Relaxed structures from a DFT study of Ag on Zn's site at the prismatic stacking fault on (11-20) in ZnO (P63mc)

They can include metastable forms and reference structures, such as a clean host or a free molecule. Learned potentials proposed many of the starting structures, and made any amorphous part.

A guest at one site (AgO120Zn119, charge -1), relaxed in r2SCAN:
240
Lattice="10.4233 0 0 0 11.2085 0 -2.6058 0 24.4823" pbc="T T T"
Zn -0.016 0.932 0.689
O 3.221 0.933 0.682
Zn 5.198 0.931 0.699
O 8.431 0.934 0.69
O 0.613 4.671 0.692
Zn 2.591 4.674 0.694
O 5.826 4.67 0.699
Zn 7.803 4.672 0.696
Zn -0.014 6.538 0.693
O 3.22 6.539 0.691
Zn 5.198 6.537 0.699
O 8.431 6.539 0.693
O 0.614 10.274 0.689
Zn 2.592 10.275 0.69
O 5.826 10.273 0.694
Zn 7.803 10.275 0.693
O 0.615 1.869 2.3
Zn 2.592 1.873 2.294
O 5.829 1.869 2.308
Zn 7.806 1.87 2.309
Zn -0.012 3.736 2.313
O 3.222 3.739 2.307
Zn 5.2 3.735 2.319
O 8.434 3.738 2.31
O 0.617 7.47 2.308
Zn 2.595 7.473 2.312
O 5.829 7.47 2.312
Zn 7.807 7.473 2.314
Zn -0.011 9.338 2.309
O 3.223 9.339 2.3
Zn 5.201 9.338 2.315
O 8.435 9.34 2.305
Zn -0.008 0.928 3.92
O 3.231 0.93 3.89
Zn 5.208 0.929 3.931
O 8.439 0.933 3.916
O 0.621 4.669 3.924
Zn 2.6 4.675 3.93
O 5.833 4.668 3.929
Zn 7.81 4.672 3.935
Zn -0.006 6.537 3.932
O 3.228 6.539 3.92
Zn 5.206 6.536 3.937
O 8.439 6.539 3.925
O 0.623 10.271 3.918
Zn 2.602 10.273 3.925
O 5.835 10.27 3.924
Zn 7.812 10.274 3.93
O 0.625 1.868 5.524
Zn 2.601 1.877 5.5
O 5.845 1.865 5.534
Zn 7.82 1.87 5.543
O 3.235 3.741 5.537
O 8.445 3.74 5.545
O 0.629 7.465 5.541
O 5.843 7.466 5.545
Zn 0.004 9.335 5.547
O 3.238 9.334 5.523
O 8.449 9.341 5.536
Zn -0.001 3.734 5.551
Zn 5.214 3.729 5.557
Zn 2.609 7.472 5.551
Zn 7.82 7.475 5.553
Zn 5.214 9.336 5.554
Zn 0.015 0.917 7.148
O 3.253 0.932 7.071
O 8.465 0.936 7.141
O 3.246 6.529 7.147
O 0.65 10.266 7.143
Zn 5.222 0.922 7.164
O 0.64 4.66 7.157
Zn 2.616 4.671 7.171
O 5.846 4.658 7.166
Zn 7.821 4.676 7.171
Zn 0.007 6.525 7.165
Zn 5.22 6.526 7.17
O 8.455 6.539 7.157
Zn 2.631 10.279 7.161
O 5.854 10.264 7.157
Zn 7.827 10.28 7.166
O 0.661 1.865 8.746
Zn 2.638 1.863 8.71
O 5.893 1.871 8.748
O 3.255 9.313 8.735
O 8.505 9.331 8.744
Zn 7.859 1.878 8.779
Zn 0.034 3.73 8.8
O 3.256 3.737 8.782
Zn 5.235 3.72 8.81
O 8.481 3.752 8.777
O 0.658 7.451 8.77
Zn 2.637 7.466 8.791
O 5.871 7.458 8.773
Zn 7.844 7.482 8.795
Zn 0.057 9.332 8.789
Zn 5.217 9.333 8.804
O 3.403 0.822 10.102
Zn 5.332 0.923 10.36
Zn 0.058 0.988 10.366
O 8.492 0.977 10.353
O 0.686 4.61 10.389
Zn 2.659 4.613 10.413
O 5.898 4.612 10.392
Zn 7.869 4.635 10.389
Zn 0.054 6.576 10.385
O 3.293 6.566 10.366
Zn 5.261 6.581 10.387
O 8.504 6.598 10.383
O 0.681 10.226 10.371
Zn 2.65 10.216 10.41
O 5.97 10.188 10.351
Zn 7.921 10.221 10.366
Ag 2.834 1.427 12.092
O 3.419 9.776 12.1
O 0.469 1.013 12.243
O 5.947 0.954 12.25
O 0.701 6.609 12.244
Zn 2.684 6.648 12.242
Zn 5.283 10.196 12.22
O 8.516 10.182 12.24
Zn 7.937 0.949 12.259
Zn 0.067 4.643 12.266
Zn 5.26 4.645 12.267
O 8.516 4.621 12.253
O 3.293 4.657 12.28
O 5.904 6.606 12.252
Zn 7.873 6.58 12.259
Zn 0.076 10.28 12.266
Zn 5.267 1.861 13.825
Zn 7.857 3.732 13.843
Zn 0.052 7.497 13.835
Zn 5.226 7.498 13.839
Zn 7.862 9.331 13.839
Zn 2.664 9.366 13.785
Zn 0.04 1.898 13.858
O 8.464 1.871 13.884
O 0.66 3.774 13.883
Zn 2.64 3.792 13.887
O 5.888 3.755 13.859
O 3.261 7.45 13.9
O 8.497 7.46 13.862
O 5.898 9.346 13.875
O 0.683 9.358 13.862
O 3.347 2.006 14.114
O 0.638 0.95 15.495
Zn 2.614 0.924 15.509
O 5.875 0.933 15.49
Zn 7.842 0.922 15.479
Zn 0.011 4.697 15.49
O 3.254 4.713 15.536
Zn 5.223 4.68 15.464
O 8.461 4.671 15.485
O 5.861 6.549 15.473
Zn 7.832 6.536 15.467
O 0.633 6.563 15.486
Zn 2.61 6.558 15.5
Zn 0.029 10.29 15.461
O 3.249 10.267 15.458
Zn 5.228 10.289 15.458
O 8.477 10.265 15.478
Zn 0.009 1.879 17.098
Zn 5.209 1.868 17.074
O 8.456 1.871 17.106
O 0.638 3.746 17.104
Zn 2.621 3.727 17.097
O 5.844 3.738 17.093
Zn 7.82 3.733 17.084
Zn 0.002 7.491 17.091
O 3.245 7.491 17.121
Zn 5.221 7.477 17.077
O 8.448 7.476 17.096
O 5.844 9.347 17.092
Zn 7.82 9.345 17.078
O 0.639 9.353 17.096
Zn 2.618 9.352 17.075
O 3.238 1.864 17.153
O 0.621 0.937 18.726
Zn 2.599 0.929 18.738
O 5.838 0.938 18.715
Zn 7.813 0.935 18.704
O -1.979 4.672 18.713
Zn -0.001 4.677 18.707
O 3.231 4.675 18.73
Zn 5.208 4.672 18.698
O 0.625 6.545 18.714
Zn 2.605 6.54 18.71
O 5.837 6.54 18.71
Zn 7.814 6.539 18.7
O -1.982 10.275 18.711
Zn -0.004 10.279 18.702
O 3.232 10.273 18.717
Zn 5.21 10.28 18.698
O -1.989 1.871 20.332
Zn -0.013 1.874 20.327
Zn 5.204 1.871 20.319
O 0.619 3.74 20.333
Zn 2.598 3.737 20.331
O 5.831 3.74 20.328
Zn 7.808 3.739 20.32
O -1.987 7.473 20.328
Zn -0.009 7.476 20.323
O 3.226 7.473 20.339
Zn 5.203 7.474 20.317
O 0.619 9.343 20.327
Zn 2.598 9.338 20.321
O 5.83 9.342 20.326
Zn 7.808 9.341 20.317
O 3.227 1.872 20.354
O 0.614 0.934 21.946
O 5.826 0.934 21.945
Zn 7.803 0.933 21.939
O -1.991 4.672 21.945
Zn -0.013 4.675 21.942
Zn 5.199 4.673 21.939
O 0.615 6.541 21.945
Zn 2.593 6.538 21.945
O 5.827 6.54 21.943
Zn 7.804 6.539 21.938
O -1.991 10.274 21.942
Zn -0.013 10.276 21.937
O 3.22 10.273 21.947
Zn 5.198 10.276 21.936
Zn 2.592 0.931 21.954
O 3.221 4.672 21.954
O -1.994 1.87 23.557
Zn -0.017 1.872 23.554
O 3.22 1.87 23.568
Zn 5.197 1.87 23.557
O 0.613 3.738 23.561
Zn 2.592 3.736 23.565
O 5.825 3.738 23.56
Zn 7.802 3.737 23.557
O -1.993 7.473 23.559
Zn -0.015 7.475 23.558
O 3.22 7.472 23.565
Zn 5.197 7.473 23.558
O 0.613 9.341 23.556
Zn 2.591 9.339 23.56
O 5.825 9.341 23.558
Zn 7.802 9.34 23.555

A guest at one site (AgO120Zn119, charge -1), relaxed in r2SCAN:
240
Lattice="10.4233 0 0 0 11.2085 0 -2.6058 0 24.4823" pbc="T T T"
Zn -0.019 0.935 0.69
O 3.215 0.936 0.693
Zn 5.193 0.933 0.698
O 8.427 0.936 0.695
O 0.609 4.674 0.693
Zn 2.586 4.676 0.692
O 5.823 4.674 0.706
Zn 7.8 4.675 0.692
Zn -0.019 6.54 0.687
O 3.216 6.541 0.691
Zn 5.194 6.539 0.696
O 8.427 6.542 0.692
O 0.609 10.277 0.69
Zn 2.586 10.279 0.687
O 5.822 10.276 0.697
Zn 7.799 10.278 0.688
O 0.609 1.871 2.306
Zn 2.586 1.874 2.306
O 5.821 1.87 2.312
Zn 7.798 1.873 2.309
Zn -0.02 3.738 2.307
O 3.215 3.739 2.305
Zn 5.192 3.736 2.317
O 8.427 3.739 2.308
O 0.609 7.476 2.303
Zn 2.586 7.479 2.303
O 5.821 7.476 2.311
Zn 7.798 7.478 2.306
Zn -0.02 9.343 2.305
O 3.215 9.345 2.303
Zn 5.193 9.341 2.311
O 8.426 9.345 2.306
Zn -0.018 0.936 3.926
O 3.217 0.94 3.919
Zn 5.194 0.935 3.93
O 8.428 0.939 3.923
O 0.61 4.675 3.917
Zn 2.587 4.68 3.918
O 5.824 4.675 3.925
Zn 7.8 4.678 3.925
Zn -0.018 6.542 3.922
O 3.217 6.545 3.914
Zn 5.195 6.541 3.93
O 8.428 6.545 3.921
O 0.61 10.278 3.917
Zn 2.588 10.283 3.918
O 5.823 10.277 3.923
Zn 7.8 10.281 3.924
O 0.615 1.871 5.535
Zn 2.593 1.88 5.539
O 5.828 1.869 5.539
Zn 7.805 1.878 5.545
Zn -0.014 3.737 5.538
O 3.223 3.744 5.523
Zn 5.199 3.736 5.545
O 8.433 3.743 5.533
O 0.614 7.476 5.531
Zn 2.592 7.485 5.534
O 5.827 7.475 5.539
Zn 7.803 7.482 5.543
Zn -0.014 9.342 5.539
O 3.221 9.35 5.526
Zn 5.198 9.341 5.546
O 8.432 9.349 5.535
O 3.231 0.953 7.143
O 0.623 4.668 7.142
Zn 2.598 4.688 7.14
O 5.837 4.667 7.147
O 3.231 6.55 7.133
O 8.438 6.55 7.148
O 0.621 10.279 7.142
Zn 2.597 10.301 7.14
O 5.835 10.275 7.149
Zn -0.009 0.934 7.159
Zn 5.205 0.93 7.162
O 8.44 0.95 7.153
Zn 7.81 4.685 7.154
Zn -0.011 6.53 7.151
Zn 5.207 6.532 7.164
Zn 7.808 10.295 7.154
O 3.25 3.743 8.73
O 0.639 7.476 8.743
O 3.251 9.362 8.729
O 0.644 1.863 8.766
Zn 2.621 1.879 8.789
O 5.855 1.866 8.766
Zn 7.831 1.883 8.796
Zn 0.017 3.733 8.783
Zn 5.225 3.737 8.793
O 8.466 3.748 8.753
Zn 2.614 7.499 8.761
O 5.854 7.465 8.765
Zn 7.826 7.486 8.789
Zn 0.005 9.338 8.774
Zn 5.224 9.33 8.786
O 8.456 9.356 8.753
O 0.682 4.635 10.348
Zn 2.665 4.661 10.335
Zn 7.858 4.664 10.35
O 3.265 6.658 10.35
Zn 0.048 0.96 10.374
O 3.278 0.967 10.354
Zn 5.249 0.966 10.373
O 8.502 0.984 10.365
O 5.899 4.637 10.352
Zn 0.061 6.599 10.373
Zn 5.222 6.577 10.386
O 8.513 6.626 10.368
O 0.671 10.205 10.362
Zn 2.643 10.206 10.359
O 5.889 10.213 10.366
Zn 7.854 10.233 10.372
O 3.366 4.638 12.118
Zn 2.661 0.943 12.233
O 0.685 0.968 12.235
O 5.912 0.99 12.219
Zn 7.87 0.954 12.242
Zn 0.037 4.643 12.211
O 8.46 4.631 12.206
O 0.698 6.599 12.233
O 5.901 6.619 12.236
Zn 7.864 6.578 12.249
O 3.288 10.141 12.197
Zn 0.054 10.22 12.245
O 8.507 10.195 12.229
Zn 5.289 4.624 12.263
Zn 2.679 6.51 12.273
Zn 5.247 10.252 12.251
O 3.39 1.578 13.843
Zn 0.024 1.838 13.835
Zn 5.289 1.889 13.839
Zn 7.946 3.727 13.844
Zn 0.053 7.468 13.834
Zn 5.24 7.486 13.835
O 8.499 7.47 13.846
Zn 2.651 9.334 13.834
Zn 7.847 9.33 13.834
O 8.451 1.814 13.855
O 0.28 3.743 13.852
O 5.938 3.749 13.864
O 3.267 7.46 13.861
O 0.668 9.345 13.852
O 5.873 9.363 13.851
Ag 2.553 3.713 14.03
O 0.653 0.926 15.476
Zn 2.636 0.913 15.475
O 5.881 0.934 15.495
Zn 7.844 0.911 15.483
Zn 0.008 4.701 15.501
Zn 5.31 4.688 15.478
O 8.437 4.687 15.512
O 0.656 6.561 15.484
Zn 2.639 6.569 15.501
O 5.894 6.588 15.465
Zn 7.855 6.554 15.47
O 3.249 10.229 15.49
Zn 0.026 10.271 15.467
Zn 5.219 10.293 15.468
O 8.474 10.251 15.47
O 3.418 4.846 15.787
Zn 0.035 1.873 17.077
O 3.247 1.857 17.108
Zn 5.226 1.873 17.082
O 8.481 1.857 17.098
O 0.648 3.743 17.11
Zn 2.632 3.734 17.127
O 5.888 3.72 17.124
Zn 7.851 3.725 17.106
Zn 0.025 7.482 17.098
O 3.248 7.519 17.146
Zn 5.216 7.475 17.075
O 8.472 7.48 17.106
O 5.856 9.349 17.093
Zn 7.828 9.339 17.084
O 0.634 9.353 17.104
Zn 2.612 9.361 17.114
O 0.636 0.941 18.719
Zn 2.614 0.944 18.72
O 5.846 0.935 18.72
Zn 7.821 0.938 18.701
O -1.957 4.673 18.731
Zn 0.019 4.674 18.719
Zn 5.207 4.667 18.695
O 0.644 6.54 18.72
Zn 2.628 6.526 18.708
O 5.847 6.537 18.707
Zn 7.822 6.534 18.698
O -1.975 10.278 18.714
Zn 0.001 10.286 18.708
O 3.243 10.291 18.738
Zn 5.219 10.276 18.698
O 3.239 4.664 18.79
O -1.982 1.869 20.332
Zn -0.006 1.869 20.323
Zn 5.212 1.873 20.321
O 0.622 3.733 20.349
O 5.84 3.739 20.337
Zn 7.814 3.738 20.325
O -1.979 7.473 20.328
Zn 0 7.474 20.319
O 3.234 7.475 20.345
Zn 5.209 7.469 20.311
O 0.625 9.343 20.33
Zn 2.604 9.337 20.327
O 5.837 9.338 20.329
Zn 7.814 9.339 20.316
O 3.234 1.866 20.352
Zn 2.599 3.729 20.368
O 0.617 0.933 21.949
Zn 2.595 0.928 21.95
O 5.83 0.933 21.949
Zn 7.806 0.933 21.937
Zn -0.013 4.676 21.947
Zn 5.203 4.673 21.939
O 0.619 6.541 21.948
Zn 2.598 6.539 21.944
O 5.831 6.541 21.944
Zn 7.808 6.541 21.934
O -1.988 10.275 21.943
Zn -0.011 10.275 21.937
Zn 5.202 10.274 21.933
O -1.989 4.674 21.953
O 3.227 4.675 21.981
O 3.225 10.272 21.955
O -1.994 1.869 23.56
Zn -0.016 1.87 23.556
O 3.219 1.868 23.57
Zn 5.196 1.87 23.555
O 0.612 3.736 23.567
Zn 2.589 3.733 23.576
O 5.825 3.737 23.565
Zn 7.801 3.736 23.557
O -1.993 7.475 23.559
Zn -0.016 7.476 23.554
O 3.22 7.475 23.569
Zn 5.196 7.475 23.552
O 0.613 9.342 23.56
Zn 2.591 9.339 23.561
O 5.825 9.342 23.56
Zn 7.801 9.341 23.552

A guest at one site (AgO120Zn119, charge -1), relaxed in r2SCAN:
240
Lattice="10.4233 0 0 0 11.2085 0 -2.6058 0 24.4823" pbc="T T T"
Zn -0.018 0.932 0.693
O 3.217 0.932 0.701
Zn 5.194 0.93 0.708
O 8.429 0.933 0.7
O 0.612 4.67 0.696
Zn 2.589 4.671 0.692
O 5.824 4.669 0.704
Zn 7.801 4.67 0.689
Zn -0.017 6.537 0.689
O 3.217 6.537 0.696
Zn 5.195 6.534 0.697
O 8.429 6.538 0.696
O 0.611 10.274 0.697
Zn 2.588 10.275 0.691
O 5.823 10.272 0.705
Zn 7.8 10.275 0.692
O 0.608 1.868 2.312
Zn 2.585 1.87 2.31
O 5.822 1.868 2.323
Zn 7.799 1.869 2.31
Zn -0.02 3.735 2.307
O 3.215 3.736 2.311
Zn 5.193 3.733 2.314
O 8.426 3.737 2.312
O 0.608 7.471 2.309
Zn 2.586 7.473 2.307
O 5.821 7.47 2.316
Zn 7.799 7.473 2.307
Zn -0.02 9.338 2.308
O 3.215 9.339 2.31
Zn 5.192 9.336 2.315
O 8.426 9.339 2.312
Zn -0.02 0.93 3.925
O 3.215 0.933 3.922
Zn 5.193 0.929 3.934
O 8.426 0.934 3.926
O 0.609 4.669 3.925
Zn 2.586 4.673 3.926
O 5.821 4.667 3.931
Zn 7.798 4.672 3.927
Zn -0.02 6.535 3.924
O 3.215 6.538 3.921
Zn 5.193 6.534 3.93
O 8.426 6.538 3.925
O 0.609 10.272 3.924
Zn 2.586 10.276 3.924
O 5.821 10.271 3.929
Zn 7.798 10.275 3.927
O 0.611 1.865 5.537
Zn 2.588 1.873 5.537
O 5.824 1.864 5.545
Zn 7.801 1.872 5.544
Zn -0.018 3.731 5.543
O 3.218 3.739 5.538
Zn 5.195 3.73 5.549
O 8.429 3.739 5.542
O 0.611 7.468 5.537
Zn 2.588 7.476 5.538
O 5.823 7.467 5.543
Zn 7.8 7.476 5.543
Zn -0.017 9.335 5.543
O 3.217 9.341 5.535
Zn 5.195 9.333 5.547
O 8.429 9.342 5.541
O 3.226 0.942 7.14
O 3.223 6.539 7.141
Zn -0.013 0.924 7.155
Zn 5.2 0.922 7.164
O 8.436 0.942 7.152
O 0.616 4.66 7.153
Zn 2.592 4.677 7.157
O 5.829 4.658 7.16
Zn 7.804 4.678 7.162
Zn -0.015 6.524 7.152
Zn 5.198 6.522 7.16
O 8.434 6.542 7.151
O 0.618 10.269 7.15
Zn 2.594 10.289 7.15
O 5.831 10.266 7.154
Zn 7.805 10.286 7.158
O 3.242 9.342 8.744
O 0.637 1.862 8.757
Zn 2.613 1.875 8.777
O 5.849 1.859 8.767
Zn 7.823 1.876 8.789
Zn 0.004 3.727 8.792
O 3.241 3.744 8.763
Zn 5.217 3.725 8.799
O 8.451 3.745 8.771
O 0.631 7.464 8.754
Zn 2.606 7.481 8.768
O 5.846 7.457 8.762
Zn 7.819 7.481 8.783
Zn 0.004 9.331 8.785
Zn 5.216 9.326 8.787
O 8.453 9.345 8.759
O 3.279 0.956 10.326
O 3.273 6.613 10.349
Zn 0.039 0.957 10.363
Zn 5.245 0.958 10.377
O 8.495 0.978 10.355
O 0.668 4.622 10.366
Zn 2.641 4.645 10.369
O 5.875 4.612 10.381
Zn 7.843 4.639 10.38
Zn 0.023 6.58 10.366
Zn 5.24 6.577 10.381
O 8.478 6.603 10.368
O 0.67 10.206 10.368
Zn 2.641 10.221 10.362
O 5.883 10.2 10.368
Zn 7.85 10.229 10.377
O 0.678 0.997 12.22
Zn 2.656 0.968 12.222
O 5.911 0.976 12.221
Zn 7.87 0.959 12.237
O 8.502 4.625 12.232
Zn 0.049 4.654 12.249
O 3.272 4.662 12.221
O 0.665 6.617 12.222
Zn 2.637 6.592 12.228
O 5.887 6.608 12.237
O 3.278 10.198 12.217
O 8.513 10.206 12.228
Zn 5.234 4.644 12.265
Zn 7.853 6.576 12.253
Zn 0.06 10.247 12.258
Zn 5.248 10.245 12.254
O 3.382 1.988 13.619
Zn 0.015 1.899 13.805
Zn 5.291 1.876 13.842
O 8.443 1.887 13.81
Zn 2.647 3.743 13.832
O 0.663 3.763 13.84
Zn 7.85 3.751 13.839
O 3.26 7.437 13.828
Zn 0.034 7.481 13.84
Zn 5.228 7.497 13.84
O 8.483 7.455 13.848
O 0.664 9.345 13.849
Zn 2.648 9.329 13.836
O 5.891 9.347 13.828
Zn 7.853 9.326 13.826
O 5.886 3.777 13.854
Ag 2.549 0.94 15.496
Zn 7.938 0.932 15.472
O 0.264 0.953 15.464
O 5.928 0.951 15.469
Zn 0.038 4.68 15.471
O 3.251 4.68 15.469
Zn 5.226 4.691 15.471
O 8.485 4.678 15.466
Zn 7.833 6.537 15.472
O 0.655 6.552 15.466
Zn 2.638 6.552 15.473
O 5.859 6.563 15.467
O 3.382 10.009 15.469
O 8.434 10.227 15.468
Zn 0.007 10.257 15.473
Zn 5.286 10.298 15.474
Zn 0.005 1.897 17.117
Zn 5.287 1.876 17.082
O 8.431 1.894 17.13
O 0.652 3.759 17.1
Zn 2.639 3.763 17.101
O 5.88 3.777 17.084
Zn 7.845 3.76 17.086
O 3.247 7.44 17.119
Zn 0.025 7.47 17.086
Zn 5.218 7.488 17.086
O 8.472 7.46 17.094
O 0.651 9.336 17.095
Zn 2.636 9.335 17.093
O 5.879 9.339 17.117
Zn 7.844 9.331 17.1
O 3.383 2.016 17.342
O 0.646 0.943 18.727
Zn 2.631 0.941 18.729
O 5.876 0.922 18.735
Zn 7.84 0.93 18.721
O -1.956 4.681 18.724
Zn 0.02 4.679 18.714
Zn 5.212 4.672 18.695
O 5.852 6.544 18.713
Zn 7.825 6.541 18.706
O 0.631 6.551 18.724
Zn 2.61 6.554 18.733
O -1.946 10.272 18.72
Zn 0.03 10.283 18.699
O 3.242 10.271 18.731
Zn 5.221 10.281 18.703
O 3.243 4.709 18.753
O -1.962 1.873 20.348
Zn 0.014 1.871 20.334
Zn 5.205 1.866 20.313
O 0.638 3.739 20.337
Zn 2.622 3.727 20.323
O 5.844 3.735 20.326
Zn 7.82 3.734 20.317
O -1.978 7.478 20.335
Zn -0.002 7.483 20.327
Zn 5.216 7.475 20.318
O 0.632 9.347 20.337
O 5.843 9.342 20.338
Zn 7.818 9.347 20.319
Zn 2.61 9.35 20.337
O 3.236 1.865 20.396
O 3.239 7.487 20.357
Zn 7.811 0.937 21.942
O -1.981 4.672 21.948
Zn -0.003 4.672 21.938
Zn 5.206 4.667 21.931
O 0.622 6.54 21.95
Zn 2.602 6.535 21.946
O 5.835 6.536 21.948
Zn 7.811 6.537 21.936
Zn -0.008 10.276 21.942
Zn 5.209 10.279 21.94
O 0.62 0.931 21.964
Zn 2.598 0.928 21.976
O 5.837 0.936 21.953
O 3.23 4.672 21.96
O -1.985 10.276 21.952
O 3.232 10.273 21.969
O -1.991 1.871 23.571
Zn -0.014 1.872 23.564
O 3.225 1.871 23.593
Zn 5.201 1.87 23.557
O 0.617 3.737 23.566
Zn 2.596 3.735 23.561
O 5.829 3.738 23.563
Zn 7.805 3.737 23.553
O -1.99 7.472 23.563
Zn -0.013 7.472 23.556
O 3.223 7.47 23.574
Zn 5.2 7.471 23.553
O 0.615 9.338 23.567
Zn 2.593 9.334 23.567
O 5.828 9.339 23.567
Zn 7.804 9.339 23.555

A guest at one site (AgO120Zn119, charge -1), relaxed in r2SCAN:
240
Lattice="10.4233 0 0 0 11.2085 0 -2.6058 0 24.4823" pbc="T T T"
O 0.63 4.665 0.62
Zn 0.004 0.941 0.679
O 3.237 0.932 0.678
Zn 5.213 0.937 0.695
O 8.45 0.937 0.677
Zn 2.6 4.665 0.703
O 5.856 4.672 0.667
Zn 7.832 4.67 0.68
Zn 0.016 6.526 0.692
O 3.238 6.534 0.689
Zn 5.214 6.534 0.698
O 8.456 6.538 0.676
O 0.633 10.287 0.659
Zn 2.61 10.273 0.698
O 5.839 10.278 0.68
Zn 7.816 10.282 0.687
O 0.636 1.863 2.285
Zn 2.614 1.87 2.313
O 5.87 1.863 2.295
Zn 7.847 1.872 2.316
Zn 0.025 3.741 2.286
O 3.27 3.72 2.28
Zn 5.235 3.73 2.294
O 8.463 3.74 2.287
O 0.637 7.509 2.263
Zn 2.606 7.469 2.32
O 5.861 7.48 2.29
Zn 7.838 7.476 2.3
O 3.246 9.342 2.301
Zn 5.22 9.341 2.309
O 8.449 9.348 2.29
Zn 0.004 9.353 2.282
O 0.776 4.814 3.674
Zn 0.029 0.927 3.922
O 3.272 0.927 3.899
Zn 5.236 0.923 3.914
O 8.467 0.924 3.919
Zn 2.68 4.672 3.933
O 5.825 4.694 3.885
Zn 7.822 4.692 3.896
Zn 0.033 6.562 3.914
O 3.274 6.573 3.93
Zn 5.239 6.56 3.928
O 8.469 6.554 3.913
O 0.641 10.241 3.896
Zn 2.612 10.284 3.928
O 5.865 10.26 3.92
Zn 7.842 10.267 3.927
O 0.771 1.603 5.549
O 5.826 1.819 5.548
Zn 7.824 1.836 5.547
Zn 2.678 1.877 5.548
Ag -0.057 3.748 5.529
O 3.32 3.741 5.546
Zn 5.332 3.735 5.546
O 8.081 3.742 5.547
O 0.644 7.484 5.546
Zn 2.622 7.483 5.547
O 5.879 7.481 5.547
Zn 7.858 7.471 5.547
Zn 5.229 9.342 5.547
O 8.472 9.346 5.547
Zn 0.033 9.358 5.546
O 3.252 9.358 5.548
Zn 0.028 0.907 7.168
O 3.274 0.93 7.195
Zn 5.236 0.91 7.174
O 8.468 0.927 7.173
Zn 2.677 4.68 7.155
O 5.824 4.686 7.208
Zn 7.819 4.702 7.192
Zn 0.033 6.545 7.17
O 3.274 6.578 7.164
Zn 5.237 6.55 7.16
O 8.471 6.561 7.179
O 0.643 10.226 7.2
O 5.866 10.25 7.175
Zn 2.612 10.291 7.164
Zn 7.841 10.272 7.163
O 0.771 4.795 7.401
O 0.65 1.848 8.798
Zn 2.625 1.878 8.789
O 5.881 1.851 8.791
Zn 7.856 1.879 8.784
Zn 0.034 3.724 8.805
O 3.28 3.728 8.806
Zn 5.242 3.718 8.807
O 8.474 3.746 8.796
O 0.649 7.486 8.825
Zn 2.618 7.474 8.786
O 5.874 7.467 8.798
Zn 7.849 7.481 8.805
Zn 0.015 9.332 8.823
O 3.258 9.347 8.789
Zn 5.23 9.326 8.796
O 8.462 9.353 8.799
Zn 0.034 0.974 10.392
O 3.273 0.994 10.4
Zn 5.242 0.969 10.377
O 8.486 1.001 10.4
Zn 2.627 4.625 10.375
O 5.893 4.602 10.41
Zn 7.862 4.629 10.391
Zn 0.047 6.533 10.378
O 3.273 6.587 10.39
Zn 5.242 6.555 10.373
O 8.494 6.589 10.401
O 0.67 10.226 10.414
Zn 2.639 10.243 10.375
O 5.875 10.217 10.397
Zn 7.844 10.253 10.383
O 0.664 4.573 10.454
O 0.66 0.998 12.272
Zn 2.629 0.968 12.257
O 5.871 0.995 12.259
Zn 7.841 0.975 12.258
Zn 0.022 4.634 12.292
O 3.27 4.609 12.262
Zn 5.237 4.636 12.261
O 8.475 4.614 12.275
O 0.663 6.597 12.269
Zn 2.63 6.566 12.251
O 5.872 6.6 12.256
Zn 7.842 6.574 12.256
Zn 0.023 10.244 12.266
O 3.265 10.214 12.259
Zn 5.233 10.243 12.256
O 8.476 10.221 12.261
Zn 5.209 1.877 13.843
Zn 2.608 3.726 13.844
Zn -0.001 7.483 13.845
Zn 5.21 7.482 13.838
Zn 2.604 9.328 13.841
Zn 7.815 9.332 13.842
Zn -0.001 1.878 13.855
O 3.235 1.857 13.867
O 8.446 1.86 13.869
O 0.634 3.741 13.892
O 5.839 3.743 13.87
Zn 7.813 3.725 13.852
O 3.235 7.461 13.862
O 8.446 7.466 13.865
O 5.84 9.35 13.863
O 0.629 9.35 13.871
O 0.615 0.938 15.483
Zn 2.589 0.92 15.474
O 5.825 0.94 15.474
Zn 7.8 0.92 15.474
Zn -0.017 4.686 15.489
O 3.22 4.663 15.478
Zn 5.194 4.684 15.475
O 8.432 4.665 15.478
O 0.614 6.548 15.48
Zn 2.589 6.527 15.471
O 5.826 6.547 15.472
Zn 7.801 6.529 15.471
Zn -0.017 10.284 15.479
O 3.219 10.264 15.474
Zn 5.194 10.284 15.472
O 8.431 10.266 15.474
Zn -0.018 1.872 17.093
O 3.216 1.863 17.088
Zn 5.193 1.871 17.086
O 8.428 1.864 17.086
O 0.611 3.737 17.097
Zn 2.588 3.73 17.088
O 5.821 3.737 17.086
Zn 7.798 3.729 17.085
Zn -0.018 7.477 17.092
O 3.216 7.468 17.087
Zn 5.193 7.476 17.085
O 8.428 7.469 17.086
O 0.611 9.343 17.092
Zn 2.588 9.334 17.088
O 5.821 9.343 17.086
Zn 7.799 9.334 17.086
O 0.61 0.933 18.706
Zn 2.587 0.93 18.706
O 5.821 0.933 18.701
Zn 7.798 0.928 18.701
Zn -0.018 4.673 18.712
O 3.215 4.668 18.702
Zn 5.192 4.672 18.702
O 8.428 4.669 18.695
O 0.61 6.539 18.707
Zn 2.588 6.535 18.705
O 5.821 6.539 18.701
Zn 7.799 6.534 18.702
Zn -0.018 10.275 18.709
O 3.215 10.271 18.703
Zn 5.193 10.275 18.704
O 8.428 10.271 18.7
O -1.994 1.864 20.31
Zn -0.016 1.868 20.326
O 3.218 1.865 20.317
Zn 5.195 1.867 20.321
O 0.613 3.734 20.319
Zn 2.589 3.732 20.321
O 5.822 3.734 20.311
Zn 7.8 3.73 20.309
O -1.993 7.471 20.312
Zn -0.016 7.472 20.328
O 3.218 7.471 20.317
Zn 5.195 7.472 20.321
O 0.613 9.339 20.32
Zn 2.589 9.337 20.324
O 5.823 9.339 20.315
Zn 7.801 9.335 20.318
O 0.617 0.93 21.932
Zn 2.593 0.93 21.941
O 5.827 0.93 21.929
Zn 7.805 0.926 21.931
O -1.987 4.672 21.906
Zn -0.01 4.671 21.943
O 3.222 4.671 21.927
Zn 5.198 4.672 21.932
O 0.618 6.538 21.936
Zn 2.595 6.538 21.943
O 5.829 6.538 21.93
Zn 7.807 6.536 21.937
O -1.989 10.27 21.924
Zn -0.011 10.272 21.945
O 3.222 10.272 21.933
Zn 5.199 10.272 21.939
O -1.98 1.865 23.529
O 3.227 1.867 23.545
O 0.626 3.736 23.546
O 5.832 3.731 23.532
Zn 7.81 3.728 23.523
O -1.981 7.472 23.538
O 3.231 7.471 23.549
O 5.834 9.34 23.546
Zn -0.003 1.87 23.559
Zn 5.204 1.867 23.555
Zn 2.6 3.736 23.554
Zn -0.005 7.467 23.568
Zn 5.209 7.471 23.558
O 0.623 9.336 23.55
Zn 2.6 9.337 23.56
Zn 7.813 9.335 23.551
